Relaxed structures: RaSb2O6

In RaSb2O6, one Sb atom in 12 was replaced by Ge or Sn. All runs used one cell of 54 atoms, in which the atoms and the lattice relaxed.

RaSb2O6 (P-31m), relaxed in r2SCAN:
{"group": "P-31m", "cell": {"a": 5.338, "c": 5.993}, "sites": [["O", "6k", 0, 0.3885, 0.6878], ["Ra", "1a", 0, 0, 0], ["Sb", "2d", "1/3", "2/3", 0.5]]}

RaSb2O6 (P-31m), relaxed in r2SCAN+rVV10:
{"group": "P-31m", "cell": {"a": 5.326, "c": 5.944}, "sites": [["O", "6k", 0, 0.3887, 0.6894], ["Ra", "1a", 0, 0, 0], ["Sb", "2d", "1/3", "2/3", 0.5]]}

Ge substituting for Sb in RaSb2O6 (P-31m), 1 in 12, spin-polarized, relaxed in r2SCAN:
{"group": "R32", "cell": {"a": 9.218, "c": 35.796}, "sites": [["Ge", "3b", 0, 0, 0.5], ["O", "18f", 0.0689, 0.2032, 0.865], ["O", "18f", 0.074, 0.1954, 0.5299], ["O", "18f", 0.0745, 0.2039, 0.3648], ["O", "18f", 0.0745, 0.2039, 0.0315], ["O", "18f", 0.0757, 0.2049, 0.1982], ["O", "18f", 0.0759, 0.2047, 0.6981], ["Ra", "18f", 0.0002, 0.664, 0.2493], ["Sb", "3a", 0, 0, 0], ["Sb", "6c", 0, 0, 0.1668], ["Sb", "6c", 0, 0, 0.3331], ["Sb", "9d", 0, 0.3331, 0], ["Sb", "9e", 0, 0.3278, 0.5]]}

Ge substituting for Sb in RaSb2O6 (P-31m), 1 in 12, spin-polarized, relaxed in r2SCAN+rVV10:
{"group": "R32", "cell": {"a": 9.198, "c": 35.507}, "sites": [["Ge", "3b", 0, 0, 0.5], ["O", "18f", 0.0688, 0.203, 0.8653], ["O", "18f", 0.0735, 0.1952, 0.5302], ["O", "18f", 0.0745, 0.2039, 0.365], ["O", "18f", 0.0746, 0.2039, 0.0317], ["O", "18f", 0.0754, 0.2045, 0.1984], ["O", "18f", 0.076, 0.2048, 0.6984], ["Ra", "18f", 0.0007, 0.664, 0.2492], ["Sb", "3a", 0, 0, 0], ["Sb", "6c", 0, 0, 0.1667], ["Sb", "6c", 0, 0, 0.3331], ["Sb", "9d", 0, 0.3331, 0], ["Sb", "9e", 0, 0.328, 0.5]]}

Sn substituting for Sb in RaSb2O6 (P-31m), 1 in 12, spin-polarized, relaxed in r2SCAN:
{"group": "R32", "cell": {"a": 9.275, "c": 35.768}, "sites": [["O", "18f", 0.0713, 0.2019, 0.6983], ["O", "18f", 0.0732, 0.2106, 0.0319], ["O", "18f", 0.0733, 0.2031, 0.8646], ["O", "18f", 0.0735, 0.2038, 0.1984], ["O", "18f", 0.0748, 0.204, 0.5314], ["O", "18f", 0.0784, 0.2038, 0.3644], ["Ra", "18f", 0.0013, 0.665, 0.5836], ["Sb", "3b", 0, 0, 0.5], ["Sb", "6c", 0, 0, 0.167], ["Sb", "6c", 0, 0, 0.333], ["Sb", "9d", 0, 0.3361, 0], ["Sb", "9e", 0, 0.3328, 0.5], ["Sn", "3a", 0, 0, 0]]}

Sn substituting for Sb in RaSb2O6 (P-31m), 1 in 12, spin-polarized, relaxed in r2SCAN+rVV10:
{"group": "R32", "cell": {"a": 9.258, "c": 35.496}, "sites": [["O", "18f", 0.0711, 0.2018, 0.6986], ["O", "18f", 0.0732, 0.203, 0.8647], ["O", "18f", 0.0732, 0.2107, 0.0321], ["O", "18f", 0.0736, 0.2038, 0.1986], ["O", "18f", 0.0749, 0.2039, 0.5316], ["O", "18f", 0.0787, 0.2039, 0.3647], ["Ra", "18f", 0.0014, 0.6648, 0.5836], ["Sb", "3b", 0, 0, 0.5], ["Sb", "6c", 0, 0, 0.1671], ["Sb", "6c", 0, 0, 0.333], ["Sb", "9d", 0, 0.3364, 0], ["Sb", "9e", 0, 0.3328, 0.5], ["Sn", "3a", 0, 0, 0]]}
